Relaxed surfaces of GaTi21O11 (R3m)

Miller indices refer to the conventional cell with roughly a = 3.0 Å, c = 160.1 Å. A slab's termination, or an adsorbate's site, needn't be the most stable one. Unless it was free, the lattice is the bulk crystal's, which may come from another functional.

A (0 1 -1 11) slab (5 Ga, 55 O and 105 Ti atoms), relaxed in r2SCAN with the first 66 atoms held:
165
Lattice="2.952 0 0 1.476 54.0674 0 0 0 27.3417" pbc="T T F"
Ti 1.476 9.549 11.384
Ti 2.952 24.213 11.369
Ti 1.476 38.875 11.355
O 1.476 1.064 11.621
O 2.952 15.714 11.604
O 1.476 30.375 11.589
O 2.952 45.033 11.574
Ti 2.952 7.217 11.839
Ti 1.476 21.875 11.823
Ti 2.952 36.535 11.808
Ti 1.476 14.294 12.219
Ti 2.952 28.953 12.204
Ti 1.476 43.611 12.188
Ti 1.476 53.685 12.231
O 2.952 20.453 12.438
O 1.476 35.114 12.423
O 2.952 49.646 12.386
O 1.476 5.792 12.453
Ti 2.952 41.276 12.643
Ti 2.952 11.955 12.673
Ti 1.476 26.616 12.658
Ga 2.952 51.551 12.721
Ti 2.952 33.694 13.038
Ti 1.476 48.377 13.027
Ti 2.952 4.363 13.067
Ti 1.476 19.032 13.053
O 1.476 10.53 13.287
O 2.952 25.193 13.273
O 1.476 39.854 13.258
Ti 1.476 2.026 13.521
Ti 2.952 16.691 13.506
Ti 1.476 31.353 13.492
Ti 2.952 46.032 13.48
Ti 2.952 9.106 13.902
Ti 1.476 23.769 13.887
Ti 2.952 38.431 13.873
O 2.952 0.621 14.139
O 1.476 15.271 14.122
O 2.952 29.932 14.107
O 1.476 44.59 14.091
Ti 2.952 21.431 14.341
Ti 1.476 36.091 14.326
Ti 1.476 6.773 14.356
Ti 2.952 13.851 14.737
Ti 1.476 28.51 14.722
Ti 2.952 43.168 14.706
Ti 2.952 53.242 14.749
O 2.952 34.671 14.941
O 1.476 49.203 14.903
O 2.952 5.349 14.971
O 1.476 20.01 14.956
Ti 1.476 11.512 15.191
Ti 2.952 26.172 15.176
Ti 1.476 40.833 15.161
Ga 1.476 51.107 15.239
Ti 2.952 47.933 15.545
Ti 1.476 3.92 15.585
Ti 2.952 18.588 15.571
Ti 1.476 33.25 15.556
O 2.952 10.087 15.805
O 1.476 24.749 15.79
O 2.952 39.411 15.776
Ti 2.952 1.583 16.039
Ti 1.476 16.248 16.024
Ti 2.952 30.91 16.01
Ti 1.476 45.589 15.998
O 2.952 50.491 7.326
O 1.476 6.456 7.58
Ga 2.952 52.462 7.574
Ti 1.476 27.402 7.841
Ti 2.952 42.054 7.82
Ti 2.952 12.758 7.859
Ti 1.476 49.493 8.041
Ti 2.952 5.402 8.102
O 1.476 11.392 8.108
Ti 1.476 20.049 8.085
O 2.952 26.043 8.074
Ti 2.952 34.704 8.071
O 1.476 40.702 8.058
Ti 1.476 32.326 8.535
Ti 2.952 46.985 8.541
Ti 1.476 2.884 8.601
Ti 2.952 17.668 8.55
Ti 2.952 10.161 8.91
Ti 1.476 24.827 8.882
Ti 2.952 39.483 8.868
O 2.952 1.525 9.03
O 2.952 30.97 9.038
O 1.476 45.625 9.032
O 1.476 16.313 9.051
Ti 1.476 7.708 9.238
Ti 2.952 22.321 9.347
Ti 1.476 36.98 9.331
Ti 2.952 14.86 9.595
Ti 1.476 29.513 9.581
Ti 2.952 44.169 9.558
Ti 1.476 0.144 9.669
O 2.952 6.235 9.95
O 1.476 20.939 9.929
O 2.952 35.598 9.914
O 1.476 50.134 9.873
Ti 2.952 27.037 10.133
Ti 1.476 41.696 10.12
Ti 1.476 12.384 10.156
Ga 1.476 52.072 10.173
Ti 2.952 19.527 10.543
Ti 1.476 34.186 10.529
Ti 2.952 48.814 10.537
Ti 1.476 4.78 10.578
O 2.952 10.977 10.82
O 1.476 25.636 10.797
O 2.952 40.295 10.784
Ti 2.952 2.448 11.036
Ti 1.476 17.142 11.018
Ti 2.952 31.802 11.003
Ti 1.476 46.48 10.989
Ti 1.476 8.657 16.392
Ti 2.952 23.336 16.374
Ti 1.476 38 16.361
O 2.952 14.821 16.589
O 1.476 29.486 16.573
O 2.952 44.153 16.566
O 1.476 0.148 16.652
Ti 1.476 20.992 16.834
Ti 2.952 35.652 16.82
Ti 2.952 6.275 16.865
Ti 2.952 28.085 17.239
Ti 1.476 42.738 17.224
Ti 1.476 13.416 17.253
Ti 1.476 52.771 17.334
O 1.476 34.203 17.449
O 1.476 4.865 17.479
O 2.952 19.542 17.463
O 2.952 48.679 17.6
Ti 2.952 10.943 17.813
Ti 1.476 25.615 17.8
Ti 2.952 40.268 17.788
Ga 2.952 50.631 17.821
Ti 1.476 47.399 18.001
Ti 2.952 3.485 18.052
Ti 1.476 18.076 18.169
Ti 2.952 32.739 18.153
O 2.952 24.174 18.338
O 1.476 38.834 18.329
O 1.476 9.488 18.353
Ti 1.476 0.988 18.518
Ti 2.952 15.626 18.5
Ti 1.476 30.293 18.484
Ti 2.952 44.958 18.476
Ti 1.476 22.849 18.83
Ti 2.952 37.507 18.816
Ti 2.952 8.133 18.862
Ti 1.476 5.759 19.323
O 1.476 14.399 19.305
Ti 2.952 20.358 19.314
O 2.952 29.068 19.292
Ti 1.476 35.018 19.301
O 1.476 43.738 19.272
O 1.476 53.869 19.317
Ti 1.476 27.706 19.542
Ti 2.952 42.375 19.517
Ti 2.952 13.037 19.554
Ti 2.952 52.52 19.67
O 1.476 19.305 19.838
O 2.952 33.965 19.825
